Relaxed structures: amorphous Fe68P16Co10B6

A learned potential made each cell by melting and quenching, and DFT then relaxed it at 0 K.

A cell of the glass, with its volume free (6 B, 10 Co, 68 Fe and 16 P atoms), relaxed in r2SCAN:
100
Lattice="10.4545 0 0 0 10.4545 0 0 0 10.4545" pbc="T T T"
Co 8.889 3.313 0.225
Co 8.79 5.862 0.155
Fe 4.042 1.744 0.747
Fe 6.67 4.893 0.898
Fe 9.792 9.186 0.888
P 0.351 2.424 0.971
Fe 0.215 4.7 1.136
Fe 1.69 0.493 1.188
P 5.461 6.852 1.205
B 5.43 3.311 1.328
Co 7.231 9.822 1.317
Fe 4.099 5.051 1.398
Fe 1.623 8.272 1.516
Fe 4.224 9.712 1.528
Fe 7.666 7.223 1.625
Fe 2.291 3.355 1.776
P 1.949 5.999 1.774
Fe 8.998 1.002 1.89
Fe 6.087 1.296 2.039
Fe 7.476 3.149 2.226
Fe 10.123 7.04 2.48
Fe 3.737 7.346 2.503
Fe 8.69 5.112 2.688
Fe 5.998 8.419 2.88
Fe 4.367 3.077 3.074
Fe 8.539 9.053 3.114
Fe 0.456 9.777 3.118
Fe 0.558 2.012 3.166
Fe 5.946 5.16 3.271
P 2.582 9.178 3.295
Fe 2.725 1.056 3.384
Fe 0.758 4.585 3.503
B 8.052 1.728 3.634
Fe 3.231 5.079 3.74
P 4.91 1.044 3.924
B 2.293 3.111 3.961
Fe 7.699 6.839 4.027
Fe 1.639 6.964 4.019
Fe 7.004 0.074 4.086
Co 9.209 3.256 4.092
Co 6.386 2.793 4.329
Co 4.4 9.497 4.351
Fe 4.885 6.913 4.577
Fe 9.537 0.534 4.666
Fe 9.952 8.217 4.885
Fe 9.954 5.749 5.265
Fe 3.734 2.485 5.4
Fe 0.996 2.149 5.47
Fe 6.559 8.588 5.46
Fe 1.964 8.828 5.547
Fe 1.857 4.514 5.739
Fe 4.837 4.615 5.661
Fe 7.541 4.713 5.653
Fe 8.013 1.941 5.819
Co 5.653 0.656 6
B 1.245 6.769 6.057
P 9.785 3.557 6.174
P 8.203 7.079 6.177
P 4.264 8.424 6.22
Co 3.256 6.443 6.421
P 5.909 2.791 6.503
P 0.182 9.866 6.558
Fe 8.167 9.935 6.625
Fe 3.425 0.005 6.834
Fe 5.975 6.474 6.809
P 2.494 2.068 7.233
Fe 10.147 7.572 7.191
Fe 9.599 1.278 7.524
Co 3.283 4.032 7.677
Fe 0.719 3.225 7.945
Fe 1.348 5.813 7.922
Fe 2.002 8.257 7.915
Fe 6.988 1.499 8.02
Fe 7.314 8.149 8.036
Fe 5.726 9.894 8.002
Fe 8.578 3.483 8.131
Fe 6.082 4.295 8.095
Fe 8.421 5.932 8.176
Fe 1.482 0.415 8.329
Co 4.477 7.933 8.294
Fe 4.537 1.786 8.386
P 4.022 5.82 8.579
Fe 9.923 9.267 8.728
B 8.531 1.814 9.34
P 10.268 4.779 9.312
Fe 6.204 6.317 9.419
Fe 7.888 10.313 9.469
B 7.507 4.535 9.581
Fe 3.561 10.025 9.574
Fe 2.225 2.359 9.72
Fe 4.454 3.789 9.899
Fe 0.422 7.069 9.899
Fe 10.219 0.921 9.974
Fe 2.217 4.902 10.049
P 8.328 7.983 9.983
P 1.388 9.264 10
P 5.682 0.431 10.219
Fe 6.606 2.579 10.156
Fe 5.838 8.608 10.235
Fe 3.136 7.342 10.268

A cell of the glass, with its volume free (6 B, 10 Co, 68 Fe and 16 P atoms), relaxed in r2SCAN:
100
Lattice="10.4364 0 0 0 10.4364 0 0 0 10.4364" pbc="T T T"
Fe 9.067 9.017 0.208
Fe 4.068 7.325 0.361
Fe 6.67 7.236 0.494
Fe 3.765 3.144 0.557
P 1.823 6.799 0.647
Fe 0.829 4.521 0.732
P 6.826 9.581 0.799
Fe 9.261 6.325 0.944
Fe 4.808 0.665 0.963
Fe 8.483 3.738 1.037
Fe 8.405 0.975 1.059
Co 2.937 9.312 1.336
P 6.442 2.271 1.416
Co 5.868 4.408 1.48
Co 0.42 8.35 1.548
Fe 2.246 1.379 1.56
Fe 3.285 5.364 1.634
P 0.279 2.645 2.012
Fe 10.416 0.351 2.269
P 5.148 6.438 2.252
Fe 5.404 8.764 2.264
Co 8.271 8.979 2.538
Fe 7.458 5.82 2.589
Fe 2.224 3.661 2.82
Fe 6.513 0.432 2.905
Fe 4.501 2.483 2.865
Fe 9.933 4.694 2.854
Fe 1.263 6.371 2.917
P 9.439 6.983 3.074
Co 3.837 0.267 3.272
Fe 7.453 3.069 3.282
Fe 3.48 7.996 3.314
Co 1.695 9.702 3.328
P 8.652 0.922 3.609
Fe 5.483 4.599 3.811
B 6.719 8.765 3.898
Fe 9.95 2.654 4.087
Fe 10.173 8.846 4.145
Fe 3.289 5.643 4.221
Fe 1.934 1.655 4.257
Fe 5.664 7.024 4.395
Co 8.108 7.554 4.737
Fe 5.73 1.565 4.8
Fe 8.523 4.877 4.803
P 1.796 7.713 4.791
Fe 5.026 9.546 4.863
Fe 1.163 4.249 4.974
Fe 3.696 3.283 5.092
Fe 0.033 6.372 5.148
Fe 7.678 10.088 5.052
P 6.618 3.477 5.458
Fe 2.568 9.774 5.48
Fe 10.308 0.235 5.652
B 0.403 2.265 5.838
Fe 8.508 2.087 5.934
Fe 3.84 7.413 5.964
P 6.958 6.462 6.191
B 6.08 0.278 6.325
B 1.667 1.123 6.257
Fe 3.853 1.199 6.35
Fe 5.178 5.141 6.294
P 9.124 8.822 6.27
P 2.971 5.018 6.543
Fe 6.453 8.642 6.627
Fe 9.897 3.954 6.726
Fe 1.932 2.981 7.04
Fe 7.667 4.556 7.102
Fe 1.402 8.104 7.136
Fe 9.134 6.706 7.183
Co 6.259 2.085 7.35
Fe 1.028 5.671 7.401
Fe 8.069 0.234 7.466
Fe 4.105 9.252 7.481
Fe 1.972 0.034 7.907
Fe 10.395 1.455 7.886
Fe 3.979 3.426 8.026
B 5.975 10.323 8.02
P 5.95 4.32 8.306
Fe 3.37 6.805 8.302
Fe 10.026 9.314 8.306
Fe 5.875 6.861 8.367
Fe 8.285 2.711 8.736
Fe 4.474 1.186 8.779
P 0.592 3.596 8.761
Fe 7.291 8.896 8.925
Fe 9.463 4.992 9.182
B 9.078 0.609 9.383
Fe 2.471 4.783 9.421
Fe 0.369 7.008 9.378
P 8.494 7.086 9.357
Fe 2.152 2.141 9.461
Fe 2.126 8.563 9.51
Fe 6.918 0.731 9.652
Co 5.008 9.23 9.708
Co 5.926 2.846 9.853
Fe 7.292 5.115 9.938
Fe 4.765 5.257 9.942
P 2.991 0.14 10.034
Fe 0.626 0.003 10.247
Fe 10.14 2.241 10.346

A cell of the glass, with its volume free (6 B, 10 Co, 68 Fe and 16 P atoms), relaxed in r2SCAN:
100
Lattice="10.4397 0 0 0 10.4397 0 0 0 10.4397" pbc="T T T"
Fe 6.826 0.509 0.405
P 3.313 5.383 0.399
Fe 9.142 5.651 0.485
Fe 9.503 1.221 0.596
Fe 7.714 3.16 0.601
B 4.9 1.145 0.744
Fe 3.345 3.072 1.012
Co 1.181 5.187 0.981
Fe 4.895 9.324 1.022
Fe 5.422 4.798 1.106
P 2.364 9.682 1.217
Fe 7 7.339 1.317
Fe 2.67 7.399 1.505
Fe 0.03 9.452 1.6
Fe 1.291 1.311 1.703
P 9.449 7.456 1.733
Fe 9.776 3.337 1.853
Fe 5.714 2.623 2.026
P 7.922 1.447 2.14
Co 7.479 5.1 2.171
Fe 8.028 9.53 2.156
Co 3.548 0.885 2.27
Fe 3.386 5.058 2.649
Co 9.927 5.441 2.941
B 1.482 5.898 2.856
Fe 1.417 3.548 2.955
Fe 5.774 0.497 3.14
Fe 5.317 6.466 3.07
P 6.235 8.569 3.221
B 5.524 4.299 3.289
Fe 4.069 9.067 3.318
Fe 7.748 3.183 3.457
Fe 1.729 9.75 3.462
Fe 0.384 7.558 3.591
B 2.01 1.46 3.697
Fe 3.744 2.912 3.69
Fe 8.031 7.075 3.684
Fe 10.33 1.43 3.806
Fe 2.914 7.097 3.942
P 9.589 9.648 3.973
Fe 7.817 0.845 4.307
Fe 9.833 3.691 4.623
Fe 6.933 5.106 4.679
Fe 3.658 0.804 4.779
Fe 5.82 2.67 4.863
Fe 1.566 5.21 4.894
Fe 4.335 4.963 5.06
Fe 7.401 9.113 5.219
Co 1.841 2.795 5.275
Co 9.719 5.976 5.347
Fe 5.39 7.499 5.406
P 1.499 8.154 5.417
Fe 3.466 9.113 5.625
Fe 1.362 0.215 5.723
Fe 9.79 8.258 5.848
Fe 8.119 2.39 6.088
Fe 9.174 0.133 6.156
P 10.414 2.005 6.206
Fe 7.624 6.855 6.193
Fe 5.514 10.379 6.168
Co 4 2.467 6.427
P 8.362 4.613 6.405
Co 2.894 6.802 6.352
Fe 2.632 4.46 7.141
B 6.446 8.682 7.111
P 6.118 2.04 7.188
Fe 0.13 4.064 7.194
Fe 6.155 4.439 7.192
Fe 0.703 6.514 7.224
P 4.49 5.969 7.371
Fe 3.188 0.233 7.508
Co 1.765 8.718 7.634
Fe 4.432 8.343 7.748
Fe 1.666 2.054 7.783
Fe 8.356 8.429 7.818
Fe 7.416 0.283 7.896
P 10.221 9.617 7.925
Fe 8.878 5.826 8.206
Fe 6.335 6.816 8.184
Fe 7.969 3.223 8.347
Fe 9.732 1.447 8.401
P 3.755 2.575 8.619
Fe 5.078 0.337 8.974
Fe 2.544 6.622 9.03
Fe 4.585 4.668 9.151
P 0.437 5.48 9.264
Fe 2.072 3.914 9.412
Fe 6.402 8.898 9.488
B 8.031 1.557 9.604
Fe 3.17 8.94 9.638
Fe 5.878 2.59 9.67
P 8.033 7.297 9.719
Fe 0.28 7.792 9.744
Co 9.844 3.639 9.788
Fe 7.023 5.096 9.814
Fe 0.934 10.255 9.752
Fe 8.837 9.673 9.93
P 0.927 2.107 10.063
Fe 3.088 1.012 10.174
Fe 4.874 7.04 10.282
